Relaxed structures: amorphous SiO2/HfO2 with an oxide layer of 75% Sc and 25% Te

Each slab has the added oxide between SiO2 below and HfO2 above. Learned potentials melted, quenched and relaxed it. DFT then relaxed only its middle, for up to 12 steps.

A slab (Hf24O109Sc6Si24Te2), relaxed in r2SCAN:
165
Lattice="10.5 0 0 0 10.5 0 0 0 29" pbc="T T F"
O 7.487 4.775 5.178
O 4.785 4.361 5.287
O 6.222 2.207 5.45
O 2.153 3.563 5.647
O 9.976 4.324 5.611
O 9.567 6.902 5.643
Si 6.265 3.812 5.736
O 0.274 1.742 5.937
Si 8.825 5.439 5.941
O 1.538 8.068 5.863
O 9.984 9.557 6.032
O 6.051 10.086 6.01
O 8.296 1.01 6.104
Si 0.625 3.317 6.181
Si 3.409 4.463 6.17
O 2.889 5.972 6.192
O 4.306 8.141 6.267
Si 6.728 1.001 6.434
Si 10.488 8.053 6.381
Si 9.77 0.587 6.524
Si 2.859 7.511 6.631
Si 5.507 8.925 7.013
O 6.395 3.799 7.357
O 8.242 5.737 7.427
O 6.797 7.999 7.451
O 0.604 3.731 7.735
O 3.838 4.085 7.704
O 0.049 7.833 8.033
O 9.853 0.628 8.131
O 6.477 1.127 8.062
Si 7.15 6.618 8.244
O 2.609 7.785 8.215
O 4.895 9.647 8.332
Si 5.287 4.387 8.366
O 5.663 5.964 8.432
O 1.886 1.665 8.608
Si 1.088 3.052 9.134
Si 1.261 8.129 9.06
Si 5.645 0.307 9.2
Si 0.617 0.733 9.151
O 1.116 9.715 9.558
O 7.812 6.896 9.662
O 5.345 3.893 9.903
O 4.41 1.051 9.976
O 0.061 2.068 10.013
O 1.606 4.279 10.028
O 1.264 7.032 10.254
O 6.634 10.386 10.441
O 3.624 5.807 10.572
Si 2.013 5.671 10.791
Si 4.888 4.921 11.097
Si 3.65 0.65 11.327
O 2.181 1.309 11.461
Sc 7.622 6.965 11.517
O 3.687 9.561 11.636
O 6.069 5.741 11.772
O 8.399 8.838 11.827
Si 7.102 9.748 11.874
O 5.985 8.503 12.18
O 4.228 3.968 12.251
O 1.59 5.531 12.337
O 4.456 1.337 12.632
Si 4.449 8.642 12.736
Si 1.445 1.523 12.932
O 8.878 5.856 12.874
O 10.397 1.889 12.998
O 3.677 7.242 12.951
O 7.103 0.288 13.161
Si 4.003 2.804 13.28
O 7.799 3.216 13.512
O 1.658 0.08 13.617
O 0.355 8.27 13.61
O 2.432 2.645 13.661
Sc 0.437 6.324 13.687
Si 8.615 4.555 13.819
Sc 8.776 1.369 13.93
O 4.583 9.335 14.188
Te 3.639 6.001 14.432
Sc 5.316 0.658 14.539
Si 0.763 9.536 14.475
O 5.001 2.833 14.561
O 10.05 4.423 14.597
O 7.496 5.258 14.946
O 1.947 6.381 15.065
Te 7.869 7.183 15.069
O 9.897 10.337 15.078
O 4.555 7.081 15.62
O 8.687 2.425 15.716
Sc 6.738 3.226 15.654
O 9.611 6.877 15.68
O 3.841 0.539 15.928
O 1.597 9.302 15.856
O 6.537 1.234 16.034
Sc 3.646 8.917 16.188
O 1.092 1.791 16.252
Hf 10.318 3.335 16.405
O 7.145 7.289 16.735
Hf 10.456 0.146 17.087
O 0.88 4.87 17.262
Hf 2.89 1.459 17.36
O 5.944 4.133 17.398
O 5.424 9.463 17.463
O 8.82 4.584 17.646
Hf 10.235 6.503 17.677
O 10.443 8.552 17.807
O 8.514 10.247 17.756
Hf 6.603 0.527 17.914
O 2.832 3.315 17.985
O 3.27 8.139 18.023
O 9.898 2.067 18.131
Hf 6.979 5.77 18.148
O 1.709 0.1 18.189
O 4.734 1.527 18.466
O 8.653 6.917 18.89
O 1.271 6.695 19.035
O 5.609 6.745 19.035
O 7.12 2.099 19.114
Hf 1.862 4.678 19.113
Hf 5.237 3.308 19.224
Hf 4.984 8.569 19.206
Hf 1.753 8.755 19.246
Hf 8.813 3.264 19.312
Hf 8.79 8.883 19.3
O 6.88 9.631 19.698
O 0.003 4.366 19.845
O 7.044 4.516 19.793
O 3.741 4.637 19.875
O 3.455 9.671 19.943
O 10.462 9.745 19.92
O 1.766 3.271 21.476
O 5.268 3.268 21.474
O 8.763 3.27 21.473
O 1.77 8.521 21.48
O 5.263 8.519 21.474
O 8.765 8.519 21.476
O 1.765 0.549 21.672
O 5.263 0.547 21.673
O 8.765 0.546 21.67
O 1.766 5.799 21.67
O 5.266 5.796 21.668
O 8.766 5.798 21.671
Hf 0.015 4.686 21.958
Hf 3.515 4.684 21.956
Hf 7.015 4.684 21.957
Hf 0.015 9.936 21.961
Hf 3.514 9.934 21.962
Hf 7.013 9.934 21.958
Hf 1.765 2.022 23.06
Hf 5.265 2.022 23.061
Hf 8.764 2.022 23.058
Hf 1.767 7.27 23.062
Hf 5.266 7.271 23.058
Hf 8.766 7.271 23.061
O 0.012 3.318 23.431
O 3.516 3.317 23.432
O 7.015 3.318 23.434
O 0.014 8.567 23.436
O 3.518 8.566 23.438
O 7.013 8.568 23.433
O 0.014 0.877 23.485
O 3.513 0.875 23.487
O 7.015 0.876 23.483
O 0.016 6.125 23.485
O 3.517 6.123 23.483
O 7.016 6.125 23.482

A slab (Hf24O109Sc6Si24Te2), relaxed in r2SCAN:
165
Lattice="10.5 0 0 0 10.5 0 0 0 29" pbc="T T F"
O 8.751 1.072 5.167
O 0.899 1.515 5.283
O 9.747 3.645 5.374
O 7.981 8.925 5.444
O 6.188 0.344 5.644
O 3.649 1.097 5.698
O 9.071 6.394 5.651
Si 9.928 2.061 5.754
Si 7.746 10.481 5.884
O 7.373 4.471 6.023
Si 8.949 4.845 6.156
Si 2.13 1.106 6.282
Si 8.864 7.868 6.325
O 10.311 8.581 6.405
Si 5.07 1.144 6.497
O 5.533 2.681 6.663
O 1.906 10.106 6.858
Si 6.373 3.944 7.173
O 9.815 1.931 7.383
O 2.064 2.247 7.415
O 8.029 0.079 7.489
O 5.334 5.141 7.514
Si 0.784 9.171 7.542
O 9.45 4.824 7.713
O 8.181 7.773 7.811
O 4.922 0.519 7.997
O 1.421 7.861 8.227
Si 9.256 0.728 8.322
O 7.304 3.575 8.467
O 10.433 10.126 8.554
O 3.167 4.187 8.664
Si 4.35 5.271 8.783
Si 2.384 2.801 8.879
O 3.718 6.763 8.862
Si 8.545 4.455 8.996
Si 2.694 7.921 9.308
Si 4.193 0.332 9.421
Si 8.102 7.421 9.389
O 3.408 9.395 9.395
O 8.036 5.847 9.549
O 3.189 1.591 9.623
O 8.69 1.144 9.736
O 1.174 3.092 9.917
O 5.224 4.981 10.067
O 9.249 3.765 10.229
O 9.412 8.012 10.176
O 6.837 7.78 10.388
O 5.302 0.452 10.601
O 2.11 7.602 10.775
Si 0.052 3.326 11.049
Si 8.792 1.044 11.337
O 5.331 2.934 11.598
Si 5.368 4.554 11.616
Si 9.429 8.512 11.717
Si 5.792 1.409 11.84
O 10.082 1.935 11.788
O 8.993 10.04 11.836
O 7.408 1.539 11.949
Si 6.817 7.038 11.877
O 6.769 5.399 11.986
O 0.377 4.407 12.182
Si 1.874 7.843 12.355
O 4.177 5.129 12.483
O 8.285 7.599 12.524
O 0.353 8.435 12.463
O 5.62 7.581 12.78
O 1.783 6.391 13.129
O 3.131 8.444 13.139
O 5.234 0.682 13.181
Si 0.614 5.298 13.541
Sc 3.939 6.527 13.782
Sc 5.287 9.199 14.012
O 9.807 5.994 14.129
O 5.881 3.294 14.286
O 1.392 4.349 14.577
Sc 8.46 7.431 14.8
O 7.132 9.071 14.825
Te 10.276 1.836 14.899
O 8.58 1.078 15.02
Sc 4.579 1.637 14.96
Te 7.423 3.942 15.025
O 7.013 5.856 15.087
O 0.748 0.273 15.246
O 3.864 5.186 15.314
O 4.88 7.529 15.522
O 4.28 10.104 15.468
O 3.025 2.651 15.55
Si 2.606 4.183 15.68
Sc 7.35 0.028 16.273
O 2.042 7.888 16.303
O 9.578 8.238 16.263
O 5.87 1.426 16.381
O 10.042 2.695 16.542
Hf 5.452 5.86 16.685
Hf 0.725 9.419 16.722
O 6.791 3.953 16.801
Hf 3.945 8.786 16.961
O 1.992 4.765 17.052
O 4.599 4.376 17.772
Hf 1.658 6.554 17.777
O 7.538 9.252 17.799
O 2.502 9.928 17.808
O 10.278 0.284 17.951
O 10.258 5.93 18.016
O 7.02 6.381 17.994
O 3.85 6.761 17.991
O 7.512 1.381 18.21
Hf 5.649 2.505 18.182
Sc 8.838 7.641 18.321
O 3.821 1.89 18.388
Hf 9.512 2.176 18.44
O 4.975 9.458 18.536
O 0.536 8.318 18.599
O 0.554 3.08 19.239
O 8.592 3.844 19.224
Hf 3.646 0.275 19.407
Hf 3.995 5.173 19.54
Hf 7.263 10.296 19.516
Hf 10.429 4.85 19.686
Hf 7.155 5.199 19.677
O 5.684 3.789 19.829
O 1.943 5.826 19.8
Hf 0.087 9.934 19.778
O 8.801 8.924 19.92
O 9.057 0.949 20.147
O 5.574 0.968 20.087
O 1.796 0.568 20.191
O 5.41 6.335 20.192
O 8.863 6.258 20.179
O 0.18 5.022 21.799
O 3.671 5.015 21.797
O 7.173 5.016 21.795
O 0.172 10.272 21.794
O 3.673 10.267 21.792
O 7.177 10.265 21.793
O 0.175 2.3 21.985
O 3.674 2.293 21.989
O 7.176 2.292 21.988
O 0.176 7.548 21.988
O 3.675 7.542 21.991
O 7.176 7.542 21.989
Hf 1.922 1.181 22.275
Hf 5.424 1.179 22.276
Hf 8.927 1.18 22.278
Hf 1.924 6.429 22.283
Hf 5.425 6.429 22.28
Hf 8.927 6.431 22.279
Hf 0.176 3.766 23.38
Hf 3.674 3.764 23.38
Hf 7.176 3.764 23.378
Hf 0.176 9.018 23.378
Hf 3.676 9.015 23.377
Hf 7.177 9.015 23.378
O 1.923 10.31 23.747
O 5.425 10.308 23.749
O 1.923 2.616 23.804
O 5.425 2.616 23.803
O 8.927 2.616 23.806
O 1.925 5.059 23.759
O 5.423 5.057 23.753
O 8.922 5.058 23.75
O 1.925 7.869 23.807
O 5.426 7.867 23.803
O 8.927 7.867 23.806
O 8.923 10.308 23.753

A slab (Hf24O109Sc6Si24Te2), relaxed in r2SCAN:
165
Lattice="10.5 0 0 0 10.5 0 0 0 30" pbc="T T F"
O 8.5 3.417 5.36
O 6.526 1.433 5.879
Si 7.221 2.867 6.28
O 3.839 0.305 6.448
O 5.876 3.805 6.493
Si 5.399 0.698 6.845
Si 9.366 3.855 6.75
O 9.153 5.465 6.902
O 0.466 3.497 6.97
O 6.089 9.77 7.113
O 1.533 9.385 7.3
Si 2.679 0.043 7.596
O 8.234 2.994 7.632
O 3.312 3.668 7.593
O 7.688 7.738 7.69
O 1.906 1.447 7.828
Si 4.943 3.433 7.804
Si 1.785 3.06 7.895
O 5.182 1.82 8.035
Si 8.811 6.591 8.023
O 10.291 7.312 8.215
Si 6.584 8.789 8.28
Si 1.046 8.331 8.478
O 2.461 7.602 8.922
O 5.242 8.067 8.903
O 3.459 9.999 8.942
O 5.672 4.279 8.983
O 8.081 5.749 9.221
O 7.314 9.8 9.329
O 1.367 3.552 9.391
Si 3.756 8.474 9.474
O 0.505 9.265 9.692
Si 6.948 4.787 9.888
O 5.138 0.546 10.528
O 0.599 1.317 10.614
O 7.78 3.548 10.574
Si 6.595 10.32 10.696
O 3.058 2.37 10.827
Si 1.435 2.721 10.78
Si 0.756 10.251 11.02
O 7.668 0.938 11.134
O 6.325 5.61 11.128
O 3.95 8.193 11.051
Si 4.33 1.625 11.46
Si 7.247 2.409 11.566
O 5.617 2.666 11.717
O 6.3 9.176 11.792
O 2.191 10.203 11.801
O 0.76 3.664 11.883
O 10.162 9.772 12.135
Te 0.152 5.678 12.322
Si 4.939 8.441 12.332
O 4.218 4.866 12.579
Si 5.648 5.591 12.586
O 1.94 6.028 12.819
O 3.945 1.062 12.902
O 5.512 7.112 13.048
O 7.669 2.433 13.157
O 10.256 7.402 13.344
Si 2.884 10.305 13.372
Si 10.497 8.973 13.522
O 4.034 9.132 13.463
Si 2.991 5.059 13.647
O 6.567 4.752 13.686
O 9.997 4.871 13.841
O 2.397 3.62 13.984
O 1.518 9.409 14.032
Te 6.102 2.954 14.216
O 0.007 1.599 14.607
Sc 0.604 3.442 14.708
O 6.913 10.454 14.716
O 9.701 9.534 14.834
O 2.799 0.583 14.964
Sc 8.661 0.948 15.033
O 3.474 5.772 15.003
O 7.358 2.673 15.59
Sc 0.816 0.084 15.831
Si 6.681 9.43 15.914
O 7.653 8.112 16.002
O 5.283 8.571 16.043
O 4.183 2.665 16.183
Si 3.382 1.286 16.341
O 9.638 4.009 16.407
O 5.817 4.905 16.418
O 1.643 4.289 16.49
Hf 3.748 4.675 16.779
Sc 3.403 8.384 16.77
O 9.44 0.689 16.895
Sc 9.297 7.414 16.9
Hf 7.625 4.206 16.963
Sc 6.106 6.928 17.026
O 4.131 0.064 17.132
O 1.627 9.216 17.147
O 1.975 1.381 17.219
O 6.915 10.298 17.323
Si 0.337 4.475 17.389
O 7.949 6.08 17.502
O 4.05 6.62 17.498
O 0.132 5.996 17.961
O 9.385 8.591 18.383
Hf 8.698 0.044 18.612
O 7.219 3.465 18.626
O 3.479 4.041 18.647
O 6.456 8.197 18.669
O 0.222 3.692 18.811
O 3.632 8.883 18.843
Hf 5.432 10.136 18.842
Hf 2.256 0.044 18.88
O 0.248 10.401 19.303
O 4.113 1.098 19.455
O 6.821 0.79 19.656
O 9.022 1.61 19.911
Hf 0.085 5.461 20.079
Hf 3.564 2.919 20.204
O 1.525 6.872 20.206
Hf 10.495 8.55 20.244
O 1.927 1.59 20.263
Hf 0.198 2.43 20.437
Hf 7.246 2.63 20.353
O 9.115 6.786 20.36
Hf 3.568 7.643 20.428
Hf 6.977 7.572 20.447
O 5.266 6.56 20.544
O 5.41 3.514 20.82
O 5.368 9.138 20.797
O 1.971 9.283 20.785
O 8.715 9.335 20.815
O 9.056 4.012 20.861
O 1.637 4.112 20.876
O 0.104 2.812 22.464
O 3.601 2.805 22.465
O 7.098 2.808 22.468
O 0.102 8.062 22.465
O 3.603 8.056 22.456
O 7.103 8.06 22.461
O 0.104 0.088 22.651
O 3.604 0.083 22.659
O 7.105 0.087 22.654
O 0.101 5.339 22.662
O 3.602 5.33 22.653
O 7.104 5.335 22.655
Hf 1.849 4.22 22.947
Hf 5.352 4.216 22.947
Hf 8.853 4.222 22.949
Hf 1.853 9.47 22.943
Hf 5.354 9.47 22.943
Hf 8.854 9.471 22.943
Hf 0.104 1.555 24.045
Hf 3.603 1.553 24.05
Hf 7.104 1.553 24.049
Hf 0.103 6.809 24.05
Hf 3.604 6.804 24.04
Hf 7.104 6.806 24.044
O 1.849 2.847 24.422
O 5.349 2.849 24.425
O 8.855 2.847 24.419
O 1.855 8.099 24.416
O 5.352 8.098 24.415
O 8.852 8.101 24.417
O 1.852 0.405 24.472
O 5.356 0.407 24.471
O 8.854 0.405 24.471
O 1.855 5.658 24.473
O 5.353 5.657 24.467
O 8.851 5.659 24.478

A slab (Hf24O109Sc6Si24Te2), relaxed in r2SCAN:
165
Lattice="10.5 0 0 0 10.5 0 0 0 29" pbc="T T F"
O 8.848 3.365 5.238
O 1.021 2.878 5.258
O 9.662 0.844 5.388
O 3.728 3.622 5.423
O 1.872 5.429 5.445
O 8.934 8.699 5.385
O 8.555 5.945 5.467
O 5.6 1.878 5.726
O 6.349 4.383 5.72
Si 10.038 2.383 5.778
Si 2.183 3.877 5.853
Si 7.954 4.515 5.984
O 3.03 7.819 6.072
Si 8.817 10.15 6.12
Si 5.149 3.364 6.171
Si 9.135 7.288 6.187
O 4.617 9.996 6.24
O 7.244 10.468 6.237
Si 1.817 6.752 6.4
O 0.26 7.228 6.364
Si 5.798 0.552 6.617
Si 4.233 8.568 6.907
O 5.679 7.827 7.102
O 10.024 2.492 7.406
O 2.139 3.711 7.474
O 8.223 7.359 7.546
O 8.171 4.303 7.599
O 9.385 9.998 7.621
O 4.959 3.397 7.799
O 2.187 6.271 7.911
O 5.723 0.973 8.199
Si 9.48 3.697 8.348
Si 6.803 7.678 8.271
O 3.749 8.803 8.421
O 1.15 9.013 8.419
O 0.044 4.913 8.45
Si 1.66 4.864 8.507
Si 10.202 9.527 8.902
Si 5.363 2.351 9.003
O 6.877 9.043 9.139
O 6.523 6.43 9.204
Si 2.5 9.134 9.365
O 9.183 3.136 9.808
O 9.326 8.476 9.821
O 2.567 0.168 9.88
O 10.427 0.242 9.931
O 6.474 3.093 9.924
O 1.984 4.693 10.094
O 4.314 1.932 10.173
Si 7.872 8.964 10.419
O 2.63 8.253 10.739
Si 6.449 6.475 10.81
Si 3.55 0.783 11.002
O 8.113 10.425 11.083
O 4.92 6.245 11.154
O 7.301 5.215 11.334
Si 9.715 0.287 11.385
Si 9.402 3.133 11.397
Si 6.683 3.706 11.417
O 7.201 7.832 11.384
Si 1.394 4.839 11.616
O 4.345 9.975 11.668
O 10.345 4.397 11.797
O 10.105 1.783 11.853
O 7.97 3.017 12.144
Si 3.361 8.732 12.138
O 2.779 1.384 12.282
O 5.417 3.633 12.395
O 1.742 6.21 12.358
O 2.384 3.87 12.497
Sc 4.092 5.352 12.62
O 10.137 9.852 12.583
O 3.931 7.544 13.125
O 2.252 9.257 13.216
Si 2.461 2.497 13.434
O 1.068 2.043 14.114
Sc 1.722 7.364 14.069
Te 7.169 10.165 14.117
Sc 0.813 10.315 14.095
O 5.18 5.45 14.261
O 6.273 1.235 14.489
O 3.626 2.826 14.473
Sc 5.575 3.164 14.534
Te 9.307 5.5 14.683
O 0.378 8.506 14.928
O 6.006 8.887 14.9
O 0.649 5.762 15.078
Hf 4.888 7.192 15.137
O 9.301 3.774 15.327
O 8.593 10.253 15.375
O 2.935 6.864 15.633
Sc 0.098 2.307 16.021
O 8.652 6.707 15.986
O 1.101 0.479 16.112
O 6.567 3.597 16.146
Sc 9.572 8.758 16.477
O 5.73 6.615 16.737
O 1.403 3.584 16.82
Hf 1.842 5.59 16.879
O 9.234 2.083 17.625
Hf 7.498 3.268 17.789
Hf 7.308 6.455 17.843
O 7.989 8.428 17.771
O 3.446 8.883 17.753
Hf 1.913 10.203 17.776
O 8.724 4.961 17.922
O 0.372 9.058 17.889
O 3.553 1.474 18.049
O 3.311 4.84 18.043
O 0.697 6.096 18.302
Hf 2.305 2.97 18.572
O 6.33 4.805 18.747
O 6.429 2.027 18.826
O 1.131 1.218 18.891
O 6.051 7.36 19.341
Hf 9.891 5.175 19.54
Hf 4.357 8.584 19.462
O 5.925 9.976 19.519
Hf 4.85 1.281 19.583
Hf 9.817 1.739 19.561
O 0.688 3.551 19.637
Hf 4.612 5.205 19.573
Hf 7.623 8.847 19.625
O 8.712 0.004 20.023
O 3.769 3.316 20.043
O 8.684 3.392 20.033
O 8.608 6.861 19.972
O 3.506 6.833 20.072
O 3.382 10.287 20.096
O 4.713 1.636 21.722
O 9.96 1.633 21.702
O 4.711 5.134 21.721
O 9.961 5.128 21.706
O 4.714 8.63 21.72
O 9.961 8.633 21.704
O 2.185 1.632 21.909
O 7.432 1.629 21.906
O 2.187 5.128 21.912
O 7.432 5.13 21.899
O 2.188 8.633 21.911
O 7.433 8.629 21.896
Hf 3.303 3.38 22.207
Hf 8.55 3.38 22.184
Hf 3.304 6.881 22.204
Hf 8.552 6.879 22.184
Hf 3.302 10.383 22.203
Hf 8.55 10.379 22.183
Hf 0.709 1.629 23.292
Hf 5.968 1.628 23.303
Hf 0.713 5.127 23.294
Hf 5.969 5.129 23.301
Hf 0.712 8.63 23.292
Hf 5.97 8.627 23.299
O 1.86 3.377 23.728
O 4.674 3.384 23.681
O 7.117 3.38 23.717
O 9.918 3.379 23.659
O 1.859 6.88 23.721
O 4.673 6.881 23.68
O 7.117 6.88 23.715
O 9.919 6.88 23.658
O 1.858 10.38 23.725
O 4.673 10.383 23.675
O 7.116 10.374 23.717
O 9.917 10.385 23.657

A slab (Hf24O109Sc6Si24Te2), relaxed in r2SCAN:
165
Lattice="10.5 0 0 0 10.5 0 0 0 29" pbc="T T F"
O 0.058 4.29 5.109
O 0.013 8.662 5.101
O 9.067 2.102 5.217
O 8.322 10.027 5.18
O 1.52 6.485 5.352
O 8.272 7.332 5.375
O 2.578 8.879 5.441
O 6.614 1.457 5.498
O 2.605 4.09 5.474
O 8.034 4.657 5.571
Si 9.26 3.594 5.778
Si 1.323 4.971 5.848
Si 1.286 8.006 5.829
Si 9.034 8.709 5.75
Si 8.101 0.973 5.853
O 4.821 10.1 5.864
O 4.25 2.17 5.958
O 4.728 7.453 5.995
O 4.949 4.838 6.296
Si 3.943 8.838 6.291
Si 5.319 1.043 6.354
Si 3.852 3.66 6.386
Si 8.076 6.075 6.378
Si 5.199 6.271 7.001
O 6.773 6.34 7.262
O 9.481 3.463 7.395
O 1.049 8.034 7.442
O 9.126 8.83 7.375
O 8.233 0.871 7.476
O 1.112 4.947 7.477
O 9.29 6.03 7.46
O 5.707 0.946 7.944
O 3.523 3.583 7.946
O 3.565 8.89 7.87
Si 10.117 4.784 8.099
O 4.507 6.543 8.448
Si 10.39 8.672 8.377
Si 7.152 0.854 8.695
O 1.491 1.993 8.723
O 0.379 10.09 8.978
Si 3.946 7.896 9.108
Si 2.764 2.899 9.157
O 10.05 7.717 9.62
O 7.673 1.996 9.722
O 10.016 5.047 9.688
O 6.94 10.095 9.697
Si 0.931 0.875 9.768
O 3.95 1.986 9.781
O 2.7 7.513 10.055
O 5.041 8.458 10.143
O 2.08 3.728 10.357
O 10.21 1.584 10.548
Si 9.97 6.428 10.597
O 2.129 0.494 10.835
Si 5.864 9.642 10.833
Si 8.698 1.87 10.974
Si 3.565 1.248 11.161
O 4.808 0.235 11.45
Si 2.531 6.717 11.443
O 0.877 6.432 11.496
O 3.359 5.318 11.643
O 8.731 6.57 11.595
O 8.558 3.285 11.753
Si 2.55 3.886 11.931
O 8.321 0.685 12.018
O 6.744 9.123 12.111
O 3.331 2.453 12.247
O 2.709 7.428 12.871
O 1.338 4.165 12.954
Si 7.823 10.011 13.004
Si 7.748 3.481 13.124
O 6.219 2.967 13.237
Hf 7.892 7.008 13.409
O 8.871 8.88 13.526
O 7.635 4.991 13.652
Sc 1.133 6.025 13.656
O 5.779 6.931 13.701
O 9.807 6.31 14.249
O 8.475 2.545 14.273
O 3.709 4.489 14.328
O 7.265 0.035 14.403
Sc 5.601 4.872 14.408
Hf 4.022 7.698 14.661
O 3.115 9.454 14.756
Sc 6.387 1.796 14.951
Te 10.289 2.295 14.95
O 2.287 6.514 15.304
O 7.765 7.288 15.558
Sc 8.81 9.315 15.789
O 9.72 0.802 15.893
O 6.134 3.556 15.907
O 10.125 3.895 15.889
O 4.766 6.035 16.037
O 5.267 0.819 16.152
Te 3.142 4.964 16.208
Hf 9.264 5.923 16.213
O 4.929 8.55 16.273
Hf 3.56 10.269 16.507
O 10.131 7.982 16.622
O 2.732 1.569 17.059
Sc 6.356 7.449 17.24
O 7.563 9.4 17.322
O 7.756 5.215 17.387
O 2.531 6.073 17.827
O 7.716 2.055 17.853
Hf 6.453 3.674 17.924
O 10.342 5.762 17.859
O 2.362 8.936 17.855
Sc 6.301 0.501 18.003
O 4.461 4.358 18.074
Hf 0.95 7.454 18.107
O 4.49 10.259 18.422
Hf 3.324 2.223 18.809
O 7.696 7.277 18.791
O 9.859 0.014 18.904
O 5.329 2.159 18.872
O 4.868 7.248 18.925
Hf 9.172 1.852 19.281
O 9.544 3.752 19.302
Hf 8.568 9.05 19.297
Hf 8.907 5.659 19.424
Hf 3.678 8.797 19.39
Hf 3.7 5.625 19.452
O 10.178 7.641 19.631
O 7.011 10.338 19.711
O 6.952 4.426 19.85
O 2.352 0.963 19.883
O 2.576 3.911 19.948
O 2.36 7.099 20.114
O 8.162 1.673 20.968
O 0.228 1.994 21.084
O 0.052 5.328 21.213
O 3.203 9.492 21.183
O 8.268 6.347 21.307
O 4.851 5.562 21.423
O 8.44 9.178 21.363
O 5.756 8.936 21.504
Hf 1.645 0.385 21.704
Hf 1.359 3.73 21.669
Hf 6.343 4.043 21.69
Hf 6.785 0.282 21.772
O 5.648 2.121 21.845
Hf 1.251 6.992 21.926
O 0.793 8.961 22.041
O 2.672 2.281 22.196
Hf 6.923 7.465 22.452
Hf 9.342 1.966 22.614
O 7.976 3.462 22.736
O 2.287 5.187 22.675
Hf 9.131 5.274 22.832
Hf 4.131 9.101 22.907
O 6.853 5.537 23.138
O 2.834 7.515 23.133
Hf 9.515 9.245 23.073
O 0.163 0.517 23.225
Hf 4.141 5.774 23.238
O 8.165 0.423 23.28
Hf 4.258 1.872 23.277
O 10.439 3.655 23.257
O 10.214 6.934 23.318
O 2.936 0.164 23.437
O 5.449 0.182 23.398
O 5.22 7.487 23.671
O 4.588 3.822 23.752
O 7.982 8.223 23.845
